Relaxed structures: CaRuAsF

Films of CaRuAsF were cut with (100) or (101) faces. Each has the bulk's composition, and bare surfaces. Indices refer to the conventional cell of the ordered crystal (P4/nmm). The in-plane lattice was held at the bulk's, and all atoms relaxed.

CaRuAsF (P4/nmm), relaxed in PBEsol (Quantum ESPRESSO):
{"group": "P4/nmm", "origin": 2, "cell": {"a": 4.027, "c": 8.0}, "sites": [["As", "2c", 0.25, 0.25, 0.1668], ["Ca", "2c", 0.25, 0.25, 0.6514], ["F", "2b", 0.25, 0.75, 0.5], ["Ru", "2a", 0.25, 0.75, 0]]}

The (100) surface of CaRuAsF (P4/nmm), 12.1 Å film, relaxed in r2SCAN (VASP):
24
Lattice="4.0526 0 0 0 8.1094 0 0 0 23.0746" pbc="T T F"
As 0 1.169 6.352
Ru 2.026 0.004 6.528
F 2.026 4.245 6.542
Ca 0 5.323 6.635
Ca 2.026 2.809 8.407
Ru 0 0.043 8.482
F 0 4.019 8.513
As 2.026 6.794 8.541
Ru 2.026 0.027 10.529
As 0 1.341 10.539
F 2.026 4.042 10.505
Ca 0 5.265 10.543
Ca 2.026 2.845 12.531
As 2.026 6.768 12.536
Ru 0 8.083 12.545
F 0 4.068 12.569
As 0 1.315 14.533
F 2.026 4.09 14.562
Ru 2.026 8.066 14.592
Ca 0 5.301 14.667
Ca 2.026 2.787 16.44
F 0 3.865 16.533
Ru 0 8.106 16.546
As 2.026 6.941 16.723

The (100) surface of CaRuAsF (P4/nmm), 12.1 Å film, relaxed in PBEsol (Quantum ESPRESSO):
24
Lattice="4.0266 0 0 0 8.0002 0 0 0 23.0746" pbc="T T F"
As 0 1.163 6.386
F 2.013 4.187 6.566
Ru 2.013 7.994 6.584
Ca 0 5.241 6.675
Ca 2.013 2.762 8.423
Ru 0 0.035 8.517
F 0 3.956 8.528
As 2.013 6.663 8.578
Ru 2.013 0.027 10.542
As 0 1.356 10.547
F 2.013 3.983 10.512
Ca 0 5.187 10.548
Ca 2.013 2.813 12.527
As 2.013 6.645 12.528
Ru 0 7.973 12.533
F 0 4.018 12.562
As 0 1.337 14.497
F 2.013 4.044 14.547
Ru 2.013 7.965 14.558
Ca 0 5.238 14.652
Ca 2.013 2.759 16.399
Ru 0 0.006 16.491
F 0 3.813 16.508
As 2.013 6.837 16.689

The (101) surface of CaRuAsF (P4/nmm), 10.8 Å film, relaxed in r2SCAN (VASP):
24
Lattice="9.0656 0 0 0 4.0526 0 0 0 23.2027" pbc="T T F"
As 7.078 0 6.468
Ru 8.063 2.026 7.128
F 3.569 0 7.169
Ca 4.693 2.026 7.665
Ca 1.59 0 8.346
F 2.647 2.026 8.844
Ru 7.195 0 8.868
As 8.408 2.026 9.502
As 5.113 0 10.118
F 1.781 0 10.685
Ru 6.302 2.026 10.684
Ca 2.887 2.026 11.246
Ca 8.843 0 11.957
Ru 5.427 0 12.519
F 0.882 2.026 12.517
As 6.616 2.026 13.084
As 3.321 0 13.701
Ru 4.534 2.026 14.335
F 0.016 0 14.359
Ca 1.073 2.026 14.857
Ca 7.036 0 15.538
F 8.16 2.026 16.033
Ru 3.666 0 16.074
As 4.651 2.026 16.734

The (101) surface of CaRuAsF (P4/nmm), 10.8 Å film, relaxed in PBEsol (Quantum ESPRESSO):
24
Lattice="8.9564 0 0 0 4.0266 0 0 0 23.2027" pbc="T T F"
As 7.003 0 6.486
F 3.554 0 7.196
Ru 7.981 2.013 7.163
Ca 4.663 2.013 7.699
Ca 1.602 0 8.366
Ru 7.117 0 8.888
F 2.63 2.013 8.856
As 8.339 2.013 9.53
As 5.032 0 10.118
F 1.764 0 10.687
Ru 6.228 2.013 10.69
Ca 2.853 2.013 11.25
Ca 8.735 0 11.953
Ru 5.36 0 12.512
F 0.867 2.013 12.516
As 6.555 2.013 13.084
As 3.249 0 13.673
F 0.001 0 14.346
Ru 4.471 2.013 14.315
Ca 1.03 2.013 14.837
Ca 6.925 0 15.504
Ru 3.606 0 16.039
F 8.034 2.013 16.006
As 4.585 2.013 16.717
